Relaxed structures from a DFT study of these cases:
- Al (Fm-3m)
- pseudomorphic Al on Nb(110)

They can include metastable forms and reference structures, such as a clean host or a free molecule. Learned potentials proposed many of the starting structures, and made any amorphous part.

Whole layers (AlNb8), relaxed in r2SCAN+rVV10 with the first 2 atoms held:
9
Lattice="2.8524 0 0 1.9016 2.6893 0 0 0 38.3" pbc="T T F"
Nb 0 0 2
Nb 0.951 1.345 4.329
Nb 1.902 2.688 6.648
Nb 0.95 1.343 8.98
Nb 4.752 2.687 11.301
Nb 3.8 1.342 13.64
Nb 1.9 2.684 15.958
Nb 0.948 1.339 18.278
Al 2.102 2.54 20.515

Whole layers (AlNb8), relaxed in PBEsol with the first 2 atoms held:
9
Lattice="2.8331 0 0 1.8887 2.6711 0 0 0 38.0407" pbc="T T F"
Nb 0 0 1.986
Nb 0.944 1.336 4.3
Nb 1.89 2.67 6.61
Nb 0.945 1.333 8.924
Nb 1.889 2.668 11.232
Nb 0.944 1.333 13.554
Nb 1.889 2.666 15.86
Nb 0.945 1.329 18.157
Al 2.162 2.472 20.391

Whole layers (AlNb8), relaxed in rev-vdW-DF2 with the first 2 atoms held:
9
Lattice="2.8514 0 0 1.9009 2.6883 0 0 0 38.2862" pbc="T T F"
Nb 0 0 1.999
Nb 0.951 1.344 4.327
Nb 1.901 2.686 6.652
Nb 0.95 1.339 8.98
Nb 1.9 2.681 11.302
Nb 0.949 1.336 13.638
Nb 1.901 2.676 15.96
Nb 0.948 1.332 18.274
Al 2.2 2.462 20.531

Whole layers (AlNb8), relaxed in RPBE with the first 2 atoms held:
9
Lattice="2.8831 0 0 1.9221 2.7182 0 0 0 38.7117" pbc="T T F"
Nb 0 0 2.022
Nb 0.961 1.359 4.376
Nb 2.884 0.001 6.72
Nb 3.843 1.361 9.075
Nb 2.881 0.004 11.421
Nb 3.84 1.365 13.784
Nb 2.881 0.005 16.129
Nb 3.842 1.364 18.463
Al 2.218 2.511 20.729

Whole layers (Al2Nb8), relaxed in PBEsol with the first 2 atoms held:
10
Lattice="2.8331 0 0 1.8887 2.6711 0 0 0 38.0407" pbc="T T F"
Nb 0 0 1.987
Nb 0.944 1.336 4.3
Nb 1.888 2.67 6.612
Nb 0.943 1.333 8.925
Nb 1.886 2.666 11.233
Nb 0.941 1.328 13.553
Nb 1.883 2.662 15.854
Nb 3.76 1.333 18.169
Al 2.565 0.174 20.386
Al 1.144 1.178 22.637

Whole layers (Al2Nb8), relaxed in rev-vdW-DF2 with the first 2 atoms held:
10
Lattice="2.8514 0 0 1.9009 2.6883 0 0 0 38.2862" pbc="T T F"
Nb 0 0 1.999
Nb 0.951 1.344 4.327
Nb 4.75 2.687 6.655
Nb 3.798 1.342 8.982
Nb 4.748 2.684 11.305
Nb 3.796 1.337 13.64
Nb 4.744 2.681 15.956
Nb 3.782 1.344 18.287
Al 2.561 0.191 20.517
Al 1.157 1.183 22.789

Whole layers (Al2Nb8), relaxed in RPBE with the first 2 atoms held:
10
Lattice="2.8831 0 0 1.9221 2.7182 0 0 0 38.7117" pbc="T T F"
Nb 0 0 2.021
Nb 0.961 1.359 4.376
Nb 1.921 2.716 6.722
Nb 0.96 1.354 9.076
Nb 1.921 2.71 11.423
Nb 0.961 1.348 13.786
Nb 1.921 2.706 16.125
Nb 3.833 1.354 18.475
Al 2.599 0.187 20.723
Al 1.151 1.211 22.996

Whole layers (Al2Nb8), relaxed in r2SCAN+rVV10 with the first 2 atoms held:
10
Lattice="2.8524 0 0 1.9016 2.6893 0 0 0 38.3" pbc="T T F"
Nb 0 0 2
Nb 0.951 1.345 4.329
Nb 0.001 0.001 6.65
Nb 3.805 1.349 8.981
Nb 2.855 0.008 11.303
Nb 3.806 1.358 13.641
Nb 2.859 0.016 15.952
Nb 0.972 1.353 18.291
Al 2.155 2.535 20.513
Al 3.606 1.509 22.741

Whole layers (Al2Nb8), relaxed in r2SCAN+rVV10 with the first 2 atoms held:
10
Lattice="2.8524 0 0 1.9016 2.6893 0 0 0 38.3" pbc="T T F"
Nb 0 0 2
Nb 0.951 1.345 4.329
Nb 2.852 0.001 6.65
Nb 3.804 1.348 8.981
Nb 0.003 0.004 11.303
Nb 0.956 1.349 13.641
Nb 0.005 0.007 15.952
Nb 3.795 1.362 18.29
Al 2.612 0.181 20.512
Al 1.161 1.207 22.74

Whole layers (Al3Nb8), relaxed in r2SCAN+rVV10 with the first 2 atoms held:
11
Lattice="2.8524 0 0 1.9016 2.6893 0 0 0 38.3" pbc="T T F"
Nb 0 0 2
Nb 0.951 1.345 4.329
Nb 0.002 0.001 6.65
Nb 0.956 1.347 8.978
Nb 0.007 0.005 11.302
Nb 0.96 1.353 13.64
Nb 0.016 0.011 15.955
Nb 0.989 1.347 18.292
Al 2.116 2.568 20.49
Al 3.513 1.58 22.667
Al 1.969 0.654 24.912

Whole layers (Al3Nb8), relaxed in PBEsol with the first 2 atoms held:
11
Lattice="2.8331 0 0 1.8887 2.6711 0 0 0 38.0407" pbc="T T F"
Nb 0 0 1.987
Nb 0.944 1.336 4.3
Nb 1.89 2.67 6.611
Nb 0.948 1.333 8.921
Nb 1.893 2.667 11.231
Nb 0.95 1.329 13.552
Nb 1.891 2.664 15.855
Nb 3.764 1.337 18.169
Al 2.618 0.145 20.362
Al 1.247 1.115 22.565
Al 2.778 2.036 24.832

Whole layers (Al3Nb8), relaxed in rev-vdW-DF2 with the first 2 atoms held:
11
Lattice="2.8514 0 0 1.9009 2.6883 0 0 0 38.2862" pbc="T T F"
Nb 0 0 1.999
Nb 0.951 1.344 4.327
Nb 2.851 0.001 6.654
Nb 3.802 1.345 8.979
Nb 2.851 0.001 11.304
Nb 0.95 1.344 13.64
Nb 2.847 0 15.958
Nb 3.779 1.355 18.289
Al 2.608 0.167 20.492
Al 1.252 1.127 22.705
Al 2.829 2.028 25.002

Whole layers (Al3Nb8), relaxed in RPBE with the first 2 atoms held:
11
Lattice="2.8831 0 0 1.9221 2.7182 0 0 0 38.7117" pbc="T T F"
Nb 0 0 2.021
Nb 0.961 1.359 4.376
Nb 0 0 6.722
Nb 0.963 1.359 9.073
Nb 1.924 2.716 11.422
Nb 0.966 1.355 13.784
Nb 1.923 2.714 16.126
Nb 3.827 1.367 18.477
Al 2.641 0.167 20.7
Al 1.255 1.148 22.919
Al 2.825 2.077 25.213

Whole layers (Al3Nb8), relaxed in r2SCAN+rVV10 with the first 2 atoms held:
11
Lattice="2.8524 0 0 1.9016 2.6893 0 0 0 38.3" pbc="T T F"
Nb 0 0 2
Nb 0.951 1.345 4.329
Nb 2.852 0 6.649
Nb 3.802 1.344 8.977
Nb 4.752 2.688 11.3
Nb 0.95 1.342 13.638
Nb 2.848 0.001 15.952
Nb 3.78 1.359 18.29
Al 2.653 0.139 20.488
Al 1.255 1.127 22.666
Al 2.8 2.053 24.91

Whole layers (AlNb8), relaxed in r2SCAN+rVV10 with the first 2 atoms held:
9
Lattice="2.8524 0 0 1.9016 2.6893 0 0 0 38.3" pbc="T T F"
Nb 0 0 2
Nb 0.951 1.345 4.329
Nb 2.853 0.001 6.654
Nb 0.952 1.346 8.977
Nb 2.853 0.003 11.307
Nb 3.802 1.348 13.614
Nb 2.853 0.002 15.94
Al 3.577 1.508 18.18
Nb 1.994 2.627 20.366

Whole layers (AlNb8), relaxed in PBEsol with the first 2 atoms held:
9
Lattice="2.8331 0 0 1.8887 2.6711 0 0 0 38.0407" pbc="T T F"
Nb 0 0 1.986
Nb 0.944 1.336 4.3
Nb 0.003 0.001 6.615
Nb 0.951 1.337 8.923
Nb 0.01 0.003 11.236
Nb 0.956 1.34 13.53
Nb 0.016 0.003 15.836
Al 3.526 1.529 18.073
Nb 1.992 2.614 20.252

Whole layers (AlNb8), relaxed in rev-vdW-DF2 with the first 2 atoms held:
9
Lattice="2.8514 0 0 1.9009 2.6883 0 0 0 38.2862" pbc="T T F"
Nb 0 0 1.999
Nb 0.951 1.344 4.327
Nb 0.001 0 6.658
Nb 0.953 1.343 8.98
Nb 1.903 2.688 11.308
Nb 0.952 1.344 13.619
Nb 1.906 2.686 15.94
Al 3.519 1.546 18.188
Nb 1.991 2.626 20.378

Whole layers (AlNb8), relaxed in RPBE with the first 2 atoms held:
9
Lattice="2.8831 0 0 1.9221 2.7182 0 0 0 38.7117" pbc="T T F"
Nb 0 0 2.022
Nb 0.961 1.359 4.376
Nb 1.923 2.717 6.726
Nb 0.965 1.356 9.074
Nb 1.927 2.714 11.428
Nb 0.966 1.354 13.764
Nb 1.93 2.71 16.106
Al 3.57 1.55 18.373
Nb 2.017 2.648 20.577
